Relaxed point defects in ZnGaAsS (R3m)

Each is one defect in a periodic cell, named by the atoms that it adds and removes. Nearby atoms may have rearranged, and its site needn't be the most stable one. Unless it was free, the lattice is the bulk crystal's, which may come from another functional.

S in place of one As atom (As23Ga24S25Zn24, charge +1), relaxed in r2SCAN:
96
Lattice="11.7669 6.7936 0 11.7669 -6.7936 0 -3.9223 4.5291 -12.7725" pbc="T T T"
Zn 5.897 1.127 -12.765
Zn 9.815 1.133 -12.766
Zn 13.726 1.143 -12.769
Zn -3.909 4.533 -12.769
Zn 0.004 4.53 -12.753
Zn 7.84 4.526 -12.751
Zn 5.892 7.934 -12.764
Zn 9.798 7.922 -12.761
Zn 13.711 7.913 -12.767
Zn 15.695 4.532 -12.748
S 7.852 0.002 -11.967
S 11.774 -0.001 -11.963
S -1.954 3.392 -11.96
S 9.798 3.393 -11.962
S 13.727 3.407 -11.962
S 17.659 3.407 -11.962
S 3.923 6.805 -11.975
S 7.838 6.787 -11.957
S 11.756 6.782 -11.97
S 3.921 0.029 -11.938
S 1.983 3.379 -11.94
S 5.854 3.386 -11.942
Ga 3.923 -0.034 -9.615
Ga 7.861 -0.006 -9.629
Ga 11.768 -0.004 -9.621
Ga -1.956 3.399 -9.617
Ga 1.929 3.416 -9.616
Ga 5.904 3.41 -9.617
Ga 9.799 3.396 -9.622
Ga 13.734 3.405 -9.621
Ga 17.645 3.404 -9.621
Ga 3.92 6.809 -9.639
Ga 7.835 6.787 -9.619
Ga 11.747 6.779 -9.635
As 5.897 -1.111 -8.783
As 9.814 -1.136 -8.792
As 0.016 2.24 -8.79
As 7.832 2.249 -8.789
S 3.92 2.262 -8.833
As 11.773 2.265 -8.797
As 15.692 2.266 -8.795
As 1.986 5.66 -8.787
As 5.86 5.655 -8.788
As 9.799 5.654 -8.796
As 13.72 5.684 -8.784
As 7.845 9.058 -8.794
Zn 9.806 -1.134 -6.359
Zn 13.719 -1.134 -6.354
Zn -0.005 2.266 -6.356
Zn 7.857 2.27 -6.352
Zn 11.769 2.262 -6.364
Zn 15.692 2.255 -6.359
Zn 19.614 2.26 -6.361
Zn 13.731 5.647 -6.352
Zn 5.897 5.66 -6.353
Zn 9.815 5.66 -6.363
Zn 5.884 -1.146 -6.349
Zn 3.924 2.262 -6.348
S 7.845 -2.267 -5.575
S 11.765 -2.268 -5.575
S 1.978 1.136 -5.604
S 5.874 1.138 -5.606
S 9.806 1.132 -5.577
S 13.726 1.125 -5.578
S 17.653 1.125 -5.575
S 3.923 4.514 -5.608
S 7.853 4.533 -5.575
S 11.771 4.526 -5.575
S 15.69 4.522 -5.573
S 9.809 7.925 -5.576
Ga 7.846 -2.262 -3.225
Ga 11.768 -2.261 -3.224
Ga 15.689 -2.272 -3.237
Ga 1.973 1.136 -3.229
Ga 5.875 1.142 -3.233
Ga 9.808 1.138 -3.227
Ga 13.725 1.131 -3.226
Ga 17.655 1.129 -3.225
Ga 21.577 1.135 -3.226
Ga 7.85 4.535 -3.223
Ga 11.771 4.532 -3.226
Ga 15.69 4.527 -3.222
As 9.811 -3.395 -2.413
As 13.734 -3.399 -2.421
As 3.933 -0.002 -2.411
As 7.843 0.006 -2.428
As 11.765 -0.001 -2.406
As 15.692 -0.007 -2.431
As 19.621 0.005 -2.404
As 5.888 3.4 -2.422
As 9.813 3.401 -2.415
As 13.732 3.393 -2.414
As 17.656 3.393 -2.416
As 11.779 6.798 -2.426
Zn 7.839 0.019 -0.004
Zn 15.682 -0.012 -0.002

As in place of one Ga atom (As25Ga23S24Zn24, charge +2), relaxed in r2SCAN:
96
Lattice="11.7669 6.7936 0 11.7669 -6.7936 0 -3.9223 4.5291 -12.7725" pbc="T T T"
Zn 9.801 1.135 -12.752
Zn 11.779 4.521 -12.756
Zn 19.601 4.523 -12.751
Zn 1.953 7.907 -12.754
Zn 5.888 7.909 -12.752
Zn 1.989 1.135 -12.697
Zn 5.862 1.146 -12.698
Zn -0.017 4.532 -12.745
Zn 3.917 4.495 -12.702
Zn 7.86 4.537 -12.747
Zn 15.689 4.506 -12.743
Zn 9.813 7.928 -12.747
S 3.929 -0.014 -11.961
S 7.828 0.004 -11.975
S 11.753 -0.004 -11.968
S -1.971 3.398 -11.965
S 1.951 3.393 -11.969
S 5.888 3.402 -11.969
S 9.811 3.401 -11.979
S 13.73 3.378 -11.978
S 17.647 3.38 -11.967
S 3.92 6.768 -11.986
S 7.853 6.796 -11.965
S 11.786 6.795 -11.984
Ga 3.923 -0.004 -9.595
Ga 7.836 0.009 -9.615
Ga 11.764 0.001 -9.615
Ga -1.961 3.394 -9.614
Ga 1.959 3.399 -9.606
Ga 5.882 3.399 -9.607
Ga 9.808 3.396 -9.629
Ga 13.72 3.395 -9.627
Ga 17.64 3.385 -9.616
Ga 3.92 6.78 -9.627
Ga 7.845 6.793 -9.612
Ga 11.77 6.794 -9.624
As 5.894 -1.146 -8.801
As 9.796 -1.135 -8.809
As 0.003 2.261 -8.814
As 3.923 2.264 -8.813
As 7.849 2.27 -8.813
As 11.768 2.264 -8.811
As 15.68 2.252 -8.825
As 1.962 5.662 -8.81
As 5.886 5.66 -8.81
As 9.811 5.657 -8.822
As 13.727 5.657 -8.813
As 7.844 9.064 -8.8
Zn 5.807 -1.094 -6.388
Zn 9.87 -1.089 -6.393
Zn 13.747 -1.12 -6.392
Zn 19.606 2.183 -6.387
Zn 0.007 2.256 -6.397
Zn 3.899 2.28 -6.397
Zn 7.841 2.278 -6.396
Zn 11.781 2.282 -6.394
Zn 15.672 2.253 -6.404
Zn 5.874 5.635 -6.392
Zn 9.805 5.633 -6.401
Zn 13.699 5.67 -6.395
S 11.775 -2.266 -5.605
S 1.955 1.134 -5.594
S 5.871 1.146 -5.606
S 9.807 1.145 -5.601
S 13.726 1.135 -5.592
S 17.636 1.118 -5.602
S 3.916 4.527 -5.582
S 7.84 4.525 -5.592
S 11.761 4.529 -5.578
S 15.666 4.523 -5.605
S 9.809 7.91 -5.602
S 7.836 -2.264 -5.503
Ga 11.803 -2.219 -3.286
Ga 1.933 1.144 -3.263
Ga 5.809 1.137 -3.29
Ga 9.857 1.132 -3.283
Ga 13.739 1.142 -3.261
Ga 17.672 1.073 -3.285
Ga 21.545 1.07 -3.284
Ga 7.837 4.5 -3.259
Ga 15.641 4.583 -3.287
As 7.838 -2.27 -3.203
Ga 15.682 -2.265 -3.245
Ga 11.759 4.523 -3.24
As 9.846 -3.423 -2.418
As 13.717 -3.397 -2.417
As 3.89 0.015 -2.412
As 7.833 0.032 -2.422
As 11.788 0.01 -2.413
As 15.698 0.009 -2.42
As 19.611 -0.036 -2.411
As 5.884 3.378 -2.418
As 9.798 3.376 -2.417
As 13.743 3.395 -2.413
As 17.614 3.379 -2.421
As 11.759 6.796 -2.417

As in place of one S atom (As25Ga24S23Zn24, charge -1), relaxed in r2SCAN:
96
Lattice="11.7669 6.7936 0 11.7669 -6.7936 0 -3.9223 4.5291 -12.7725" pbc="T T T"
Zn 7.851 -2.266 -12.759
Zn 13.742 1.147 -12.77
Zn 11.765 4.527 -12.761
Zn 5.884 7.938 -12.77
Zn 9.802 7.924 -12.765
Zn 13.708 7.919 -12.765
Zn 5.899 1.119 -12.75
Zn 3.926 4.543 -12.748
S 3.91 0.007 -11.981
S 7.856 -0.008 -11.952
S 11.782 0.007 -11.996
S -1.956 3.392 -11.963
S 1.958 3.396 -11.963
S 5.882 3.391 -11.961
S 9.803 3.39 -11.968
S 13.735 3.409 -11.964
S 17.651 3.404 -11.962
S 3.928 6.811 -11.955
S 7.837 6.781 -11.993
S 11.751 6.787 -11.956
Ga 3.916 0.004 -9.637
Ga 7.851 -0.015 -9.601
Ga 11.771 0.005 -9.649
Ga -1.972 3.405 -9.606
Ga 1.958 3.397 -9.614
Ga 5.887 3.394 -9.613
Ga 9.801 3.397 -9.616
Ga 13.732 3.4 -9.612
Ga 17.663 3.405 -9.603
Ga 3.925 6.8 -9.61
Ga 7.84 6.788 -9.647
Ga 11.759 6.794 -9.611
As 5.863 -1.116 -8.812
As 9.841 -1.119 -8.807
As -0.001 2.265 -8.797
As 3.924 2.265 -8.8
As 7.849 2.256 -8.794
As 11.771 2.265 -8.81
As 15.698 2.269 -8.794
As 1.964 5.665 -8.806
As 5.888 5.657 -8.801
As 9.801 5.659 -8.8
As 13.727 5.665 -8.801
As 7.85 9.026 -8.814
Zn 5.89 -1.135 -6.36
Zn 9.809 -1.132 -6.357
Zn 13.738 -1.124 -6.373
Zn -0.008 2.267 -6.363
Zn 3.918 2.269 -6.366
Zn 7.844 2.253 -6.36
Zn 11.777 2.275 -6.376
Zn 15.705 2.274 -6.358
Zn 19.614 2.264 -6.359
Zn 5.879 5.653 -6.366
Zn 9.805 5.652 -6.367
Zn 13.722 5.66 -6.367
As 7.848 -2.266 -5.619
S 11.809 -2.265 -5.583
S 1.958 1.131 -5.578
S 13.735 1.14 -5.579
S 17.636 1.097 -5.577
S 5.861 1.161 -5.576
S 9.83 1.166 -5.581
S 3.92 4.53 -5.581
S 7.841 4.526 -5.581
S 11.768 4.53 -5.581
S 15.654 4.535 -5.578
S 9.823 7.89 -5.578
Ga 7.847 -2.259 -3.259
Ga 11.753 -2.277 -3.243
Ga 15.689 -2.263 -3.232
Ga 1.964 1.133 -3.228
Ga 5.901 1.133 -3.23
Ga 9.793 1.129 -3.238
Ga 13.72 1.128 -3.228
Ga 17.647 1.146 -3.233
Ga 21.578 1.148 -3.233
Ga 7.847 4.533 -3.233
Ga 11.769 4.53 -3.232
Ga 15.699 4.523 -3.236
As 9.808 -3.396 -2.387
As 13.73 -3.395 -2.421
As 3.933 0 -2.428
As 7.851 0 -2.385
As 11.761 -0.011 -2.427
As 15.691 -0.001 -2.415
As 19.617 0.003 -2.429
As 5.89 3.402 -2.418
As 9.81 3.396 -2.421
As 13.732 3.394 -2.419
As 17.654 3.4 -2.399
As 11.772 6.792 -2.414
Zn 13.727 -3.403 0.001
Zn 3.924 -0.001 -0.002
Zn 11.762 -0.012 -0.004
Zn 19.619 0.008 -0.003
